Relaxed structures: P-3m1 SrMg2Bi2(10-11) on P42/mnm TiO2(100)

2 cells of SrMg2Bi2(10-11) on 6 of TiO2(100), with [1-210] along [010]; the film is strained by −1.0% and −4.3% in the plane and +1.4% along its normal. The learned potential PET-MAD placed the film on the substrate, for up to three pairs of terminations. DFT then relaxed up to 6 Å on each side of the interface, with the rest of the substrate held and the rest of the film rigid, and the same atoms of each slab alone.

The interface (24 Bi, 24 Mg, 96 O, 12 Sr and 48 Ti atoms), relaxed in r2SCAN+rVV10:
204
Lattice="0 4.5875 0 -17.7445 0 0 0 0 53.76" pbc="T T F"
O -14.789 1.715 6.636
O -11.831 1.715 6.636
O -8.874 1.715 6.636
O -5.917 1.715 6.636
O -2.959 1.715 6.636
O -0.002 1.715 6.636
Ti -16.269 2.211 7.611
Ti -13.312 2.211 7.611
Ti -10.354 2.211 7.611
Ti -7.397 2.211 7.611
Ti -4.44 2.211 7.611
Ti -1.482 2.211 7.611
O -17.742 3.413 8.393
O -14.784 3.413 8.393
O -11.827 3.413 8.393
O -8.87 3.413 8.393
O -5.912 3.413 8.393
O -2.955 3.413 8.393
O -16.265 1.005 8.98
O -13.307 1.005 8.98
O -10.35 1.005 8.98
O -7.393 1.005 8.98
O -4.435 1.005 8.98
O -1.478 1.005 8.98
Ti -14.797 4.555 9.853
Ti -11.839 4.555 9.853
Ti -8.882 4.555 9.853
Ti -5.925 4.555 9.853
Ti -2.967 4.555 9.853
Ti -0.01 4.555 9.853
O -16.266 3.74 10.748
O -13.309 3.74 10.748
O -10.352 3.74 10.748
O -7.394 3.74 10.748
O -4.437 3.74 10.748
O -1.479 3.74 10.748
O -14.787 1.45 11.262
O -11.829 1.45 11.262
O -8.872 1.45 11.262
O -5.914 1.45 11.262
O -2.957 1.45 11.262
O 0 1.45 11.262
Ti -16.266 2.294 12.166
Ti -13.308 2.294 12.166
Ti -10.351 2.294 12.166
Ti -7.394 2.294 12.166
Ti -4.436 2.294 12.166
Ti -1.479 2.294 12.166
O -14.787 3.192 13.064
O -11.83 3.192 13.064
O -8.872 3.192 13.064
O -5.915 3.192 13.064
O -2.957 3.192 13.064
O 0 3.192 13.064
O -16.266 0.898 13.562
O -13.308 0.898 13.562
O -10.351 0.898 13.562
O -7.394 0.898 13.562
O -4.436 0.898 13.562
O -1.479 0.898 13.562
Ti -14.787 0 14.46
Ti -11.83 0 14.46
Ti -8.872 0 14.46
Ti -5.915 0 14.46
Ti -2.957 0 14.46
Ti 0 0 14.46
O -16.266 3.689 15.358
O -13.308 3.689 15.358
O -10.351 3.689 15.358
O -7.394 3.689 15.358
O -4.436 3.689 15.358
O -1.479 3.689 15.358
O -14.787 1.396 15.856
O -11.83 1.396 15.856
O -8.872 1.396 15.856
O -5.915 1.396 15.856
O -2.957 1.396 15.856
O 0 1.396 15.856
Ti -16.266 2.294 16.754
Ti -13.308 2.294 16.754
Ti -10.351 2.294 16.754
Ti -7.394 2.294 16.754
Ti -4.436 2.294 16.754
Ti -1.479 2.294 16.754
O -14.787 3.192 17.652
O -11.83 3.192 17.652
O -8.872 3.192 17.652
O -5.915 3.192 17.652
O -2.957 3.192 17.652
O 0 3.192 17.652
O -16.266 0.898 18.15
O -13.308 0.898 18.15
O -10.351 0.898 18.15
O -7.394 0.898 18.15
O -4.436 0.898 18.15
O -1.479 0.898 18.15
Ti -14.787 0 19.048
Ti -11.83 0 19.048
Ti -8.872 0 19.048
Ti -5.915 0 19.048
Ti -2.957 0 19.048
Ti 0 0 19.048
O -16.264 3.725 19.97
O -13.304 3.739 19.983
O -10.353 3.731 19.983
O -7.401 3.698 19.966
O -4.43 3.686 19.96
O -1.476 3.703 19.983
O -14.78 1.429 20.459
O -11.822 1.447 20.465
O -8.877 1.42 20.483
O -5.913 1.367 20.512
O -2.937 1.391 20.512
O -0.022 1.416 20.487
Ti -16.285 2.291 21.305
Ti -13.305 2.306 21.293
Ti -7.397 2.283 21.306
Ti -4.408 2.282 21.323
Ti -10.35 2.297 21.364
Ti -1.475 2.3 21.391
O -5.916 3.285 22.196
O -17.716 3.296 22.302
O -14.788 3.269 22.268
O -11.835 3.299 22.326
O -8.872 3.297 22.302
O -2.962 3.307 22.287
O -16.276 1.074 22.765
O -13.288 1.092 22.765
O -10.355 1.072 22.808
O -7.421 1.101 22.871
O -4.411 1.095 22.894
O -1.465 1.078 22.943
Ti -14.792 0.009 23.481
Ti -5.906 4.538 23.475
Ti -11.855 0.01 23.583
Ti -17.725 4.54 23.627
Ti -8.821 4.533 23.62
Ti -2.983 4.508 23.655
O -1.448 3.838 24.628
O -7.314 3.938 24.603
O -4.52 3.861 24.567
O -16.188 4.232 24.71
O -13.367 4.229 24.686
O -10.345 4.207 24.738
Mg -1.674 3.071 26.442
Mg -10.541 0.097 26.646
Sr -5.858 3.048 26.593
Sr -14.669 0.095 26.88
Bi -3.304 0.793 27.314
Bi -12.152 2.387 27.393
Bi -16.979 2.592 27.929
Bi -8.008 0.528 27.994
Mg -0.75 0.374 28.812
Mg -9.566 2.732 28.841
Mg -3.823 0.515 30.157
Mg -12.681 2.666 30.191
Bi -14.184 0.383 31.058
Bi -5.3 2.793 31.056
Sr -16.567 2.702 31.343
Sr -7.68 0.466 31.383
Bi -1.245 0.434 31.688
Bi -10.117 2.728 31.688
Mg -11.639 0.439 32.511
Mg -2.767 2.732 32.511
Mg -14.589 0.444 33.997
Mg -5.717 2.738 33.997
Bi -7.237 0.449 34.818
Bi -16.109 2.743 34.818
Sr -0.758 0.442 35.117
Sr -9.63 2.735 35.117
Bi -12.024 0.434 35.419
Bi -3.152 2.728 35.419
Mg -4.673 0.439 36.242
Mg -13.546 2.732 36.242
Mg -7.623 0.444 37.728
Mg -16.495 2.738 37.728
Bi -0.271 0.449 38.549
Bi -9.143 2.743 38.549
Sr -11.537 0.442 38.848
Sr -2.664 2.735 38.848
Bi -5.058 0.434 39.15
Bi -13.93 2.728 39.15
Mg -15.452 0.439 39.973
Mg -6.58 2.732 39.973
Mg -0.657 0.445 41.459
Mg -9.53 2.738 41.459
Bi -11.05 0.449 42.28
Bi -2.178 2.743 42.28
Sr -4.571 0.442 42.579
Sr -13.443 2.735 42.579
Bi -15.86 0.443 42.89
Bi -6.988 2.736 42.89
Mg -8.531 0.444 43.774
Mg -17.403 2.737 43.774
Mg -11.547 0.444 45.168
Mg -2.675 2.738 45.168
Bi -4.147 0.443 46.09
Bi -13.019 2.737 46.09
Sr -15.369 0.44 46.256
Sr -6.497 2.734 46.256
Bi -8.886 0.44 46.725
Bi -0.014 2.733 46.725
Mg -1.556 0.441 47.113
Mg -10.428 2.735 47.113

The strained slab of P-3m1 SrMg2Bi2(10-11) alone (24 Bi, 24 Mg and 12 Sr atoms), relaxed in r2SCAN+rVV10:
60
Lattice="0 4.5875 0 -17.7445 0 0 0 0 33.6" pbc="T T F"
Mg -10.724 0.462 6.678
Mg -1.852 2.755 6.678
Bi -3.394 0.461 7.064
Bi -12.267 2.755 7.064
Sr -14.642 0.461 7.571
Sr -5.769 2.755 7.571
Bi -8.122 0.461 7.68
Bi -16.995 2.754 7.681
Mg -0.722 0.461 8.63
Mg -9.594 2.754 8.629
Mg -3.74 0.46 10.032
Mg -12.612 2.754 10.032
Bi -14.144 0.46 10.902
Bi -5.272 2.754 10.902
Sr -7.692 0.459 11.182
Sr -16.565 2.753 11.182
Bi -1.212 0.456 11.514
Bi -10.084 2.75 11.514
Mg -11.606 0.461 12.336
Mg -2.733 2.754 12.336
Mg -14.555 0.467 13.822
Mg -5.683 2.76 13.822
Bi -7.204 0.471 14.644
Bi -16.076 2.765 14.644
Sr -0.725 0.464 14.942
Sr -9.597 2.757 14.942
Bi -11.99 0.456 15.245
Bi -3.118 2.75 15.245
Mg -4.64 0.461 16.067
Mg -13.512 2.754 16.067
Mg -7.59 0.467 17.553
Mg -16.462 2.76 17.553
Bi -0.238 0.471 18.374
Bi -9.11 2.765 18.374
Sr -11.503 0.464 18.673
Sr -2.631 2.757 18.673
Bi -5.025 0.456 18.976
Bi -13.897 2.75 18.976
Mg -15.418 0.461 19.798
Mg -6.546 2.754 19.798
Mg -0.624 0.467 21.284
Mg -9.496 2.76 21.284
Bi -11.016 0.471 22.105
Bi -2.144 2.765 22.105
Sr -4.537 0.464 22.404
Sr -13.41 2.757 22.404
Bi -15.827 0.465 22.715
Bi -6.955 2.759 22.715
Mg -8.497 0.466 23.599
Mg -17.37 2.76 23.599
Mg -11.513 0.466 24.994
Mg -2.641 2.76 24.994
Bi -4.113 0.465 25.916
Bi -12.986 2.759 25.916
Sr -15.335 0.462 26.081
Sr -6.463 2.756 26.081
Bi -8.852 0.462 26.55
Bi -17.725 2.755 26.55
Mg -1.523 0.463 26.939
Mg -10.395 2.757 26.939
